Relaxed surfaces of OsTeS (P213)

Miller indices refer to the conventional cell with roughly a = 6.0 Å. A slab's termination, or an adsorbate's site, needn't be the most stable one. Unless it was free, the lattice is the bulk crystal's, which may come from another functional.

A (100) slab (8 Os, 8 S and 8 Te atoms), relaxed in r2SCAN:
24
Lattice="6.057 0 0 0 6.057 0 0 0 24.971" pbc="T T F"
Te 2.184 2.243 7.117
S 0.696 5.277 7.356
Os 5.962 3.192 7.987
Os 2.811 6.01 8.175
Te 5.24 0.779 8.643
S 3.711 3.78 8.622
S 2.292 0.723 10.23
Te 0.753 3.768 10.252
Os 3.104 2.912 10.869
Os 0.074 0.08 11.044
S 5.332 2.295 11.695
Te 3.773 5.286 11.728
Te 2.284 2.258 13.243
S 0.725 5.323 13.276
Os 5.983 3.108 13.927
Os 2.953 5.941 14.102
Te 5.304 0.74 14.719
S 3.765 3.751 14.741
S 2.345 0.751 16.349
Te 0.817 3.807 16.328
Os 3.246 2.982 16.796
Os 0.095 0.163 16.984
S 5.361 2.248 17.615
Te 3.873 5.271 17.854

A (110) slab (12 Os, 12 S and 12 Te atoms), relaxed in r2SCAN:
36
Lattice="6.057 0 0 0 8.5659 0 0 0 27.3487" pbc="T T F"
S 3.277 0.014 7.438
Te 0.649 7.478 8.196
Os 3.214 6.548 8.331
S 5.245 5.414 8.412
Os 2.926 1.893 8.526
Te 5.487 2.152 9.124
Te 2.261 4.294 9.331
S 2.37 1.039 10.519
Os 5.971 4.43 10.453
Te 3.836 7.516 10.544
Os 0.156 8.56 10.553
S 3.777 4.274 11.477
S 0.746 6.428 11.575
Os 3.148 2.148 12.48
S 5.383 1.138 12.563
Te 0.78 3.212 12.582
Os 2.973 6.286 12.617
Te 2.313 0 13.687
Te 5.341 6.425 13.662
Os 6.001 0.138 14.731
Te 3.808 3.213 14.767
S 2.354 5.286 14.786
Os 0.119 4.277 14.868
S 3.774 8.563 15.774
S 0.749 2.15 15.872
S 5.398 5.386 16.83
Os 3.184 6.43 16.796
Te 0.808 7.474 16.804
Os 2.943 1.995 16.896
Te 5.29 2.13 18.018
Te 2.458 4.273 18.225
Os 5.955 4.531 18.822
S 2.217 1.011 18.936
Os 0.185 8.442 19.017
Te 3.677 7.512 19.152
S 0.249 6.41 19.911

A (111) slab (12 Os, 12 S and 12 Te atoms), relaxed in r2SCAN with the first 12 atoms held:
36
Lattice="8.5659 0 0 4.2829 7.4183 0 0 0 24.0237" pbc="T T F"
Te 6.424 0.007 10.687
Te 1.077 1.851 10.687
Te 5.348 5.56 10.687
S 8.566 4.946 11.49
Os 6.548 3.638 11.95
Os 10.707 3.852 11.95
Os 8.442 7.347 11.95
Os 0 0 12.152
Te 4.283 2.473 12.446
S 7.555 1.889 13.337
S 11.718 5.598 13.337
S 6.424 7.349 13.337
Te 4.685 0.198 7.219
Te 2.112 3.262 7.219
Te 6.052 3.958 7.219
S 0 0 8.054
Os 8.322 2.423 8.513
Os 10.872 5.995 8.513
Os 6.503 6.418 8.513
Os 4.283 2.473 8.675
Te 8.566 4.946 8.994
S 3.137 0.707 9.835
S 6.386 2.363 9.835
S 3.326 4.348 9.835
Te 9.675 3.048 14.174
Te 6.368 4.934 14.174
Te 9.655 6.854 14.174
S 4.283 2.473 14.997
Os 2.341 1.021 15.316
Os 6.511 1.517 15.316
Os 3.997 4.88 15.316
Os 8.566 4.946 15.714
Te 0 0 16.179
S 7.422 3.147 16.584
S 10.695 4.854 16.584
S 7.58 6.835 16.584

A (221) slab (24 Os, 24 S and 24 Te atoms), relaxed in r2SCAN with the first 28 atoms held:
72
Lattice="8.5659 0 0 4.2829 12.8488 0 0 0 27.6165" pbc="T T F"
S 7.555 5.037 11.817
Te 6.424 8.215 11.799
Os 6.548 12.053 12.027
Os 10.707 12.258 11.968
Te 9.63 6.42 12.307
S 2.141 3.152 12.35
S 7.435 1.468 12.827
Te 4.283 11.066 12.82
Os 4.159 8.484 13.036
S 4.283 6.048 13.247
Os 8.566 8.607 13.211
Te 5.36 2.851 13.316
Te 2.141 1.077 13.818
S 7.555 10.747 13.836
Os 2.265 4.914 14.046
Os 6.424 5.12 13.987
Te 9.63 12.131 14.326
S 10.707 8.863 14.369
Te 8.566 3.928 14.839
S 7.435 7.178 14.846
Os 8.442 1.345 15.055
Os 4.283 1.469 15.23
Te 5.36 8.562 15.335
S 4.283 11.758 15.266
Te 10.707 6.787 15.837
S 3.272 3.609 15.855
Os 6.424 10.831 16.006
Os 10.831 10.625 16.065
S 8.593 0.895 7.183
Te 6.156 10.887 7.465
Te 10.681 10.331 7.65
Os 6.725 0.212 8.113
Os 2.047 0.75 8.063
Te 4.681 7.458 8.407
S 3.053 2.747 8.814
Te 8.578 12.536 8.807
Te 9.631 4.344 9.143
Os 8.31 9.955 9.053
Os 4.299 10.008 9.234
S 8.545 7.587 9.308
Te 6.422 2.615 9.511
S 11.9 12.109 9.91
Os 10.744 6.656 9.976
Os 6.604 6.388 10.084
Te 1.054 0.73 10.354
S 6.387 10.261 10.393
Te 4.284 5.319 10.766
S 3.134 8.657 10.818
Os 4.135 2.748 11.002
Os 8.553 2.946 11.161
S 4.293 0.361 11.266
Te 9.615 10.02 11.298
Te 5.384 4.93 16.325
S 6.413 1.712 16.387
S 3.177 0.052 16.802
Os 8.256 7.014 16.999
Te 8.586 9.706 17.147
Te 1.115 1.49 17.288
S 8.576 4.618 17.303
Os 4.323 7.096 17.284
S 3.296 9.268 17.84
Os 2.251 3.831 17.884
Te 10.716 12.405 17.915
Os 6.607 3.325 17.987
S 6.42 7.309 18.21
Te 5.335 10.56 18.42
S 3.132 5.721 18.681
Os 8.325 12.791 18.852
Te 4.303 2.525 19.092
Os 0.115 0.216 19.188
S 7.548 2.084 19.671
S 2.162 0.015 20.043
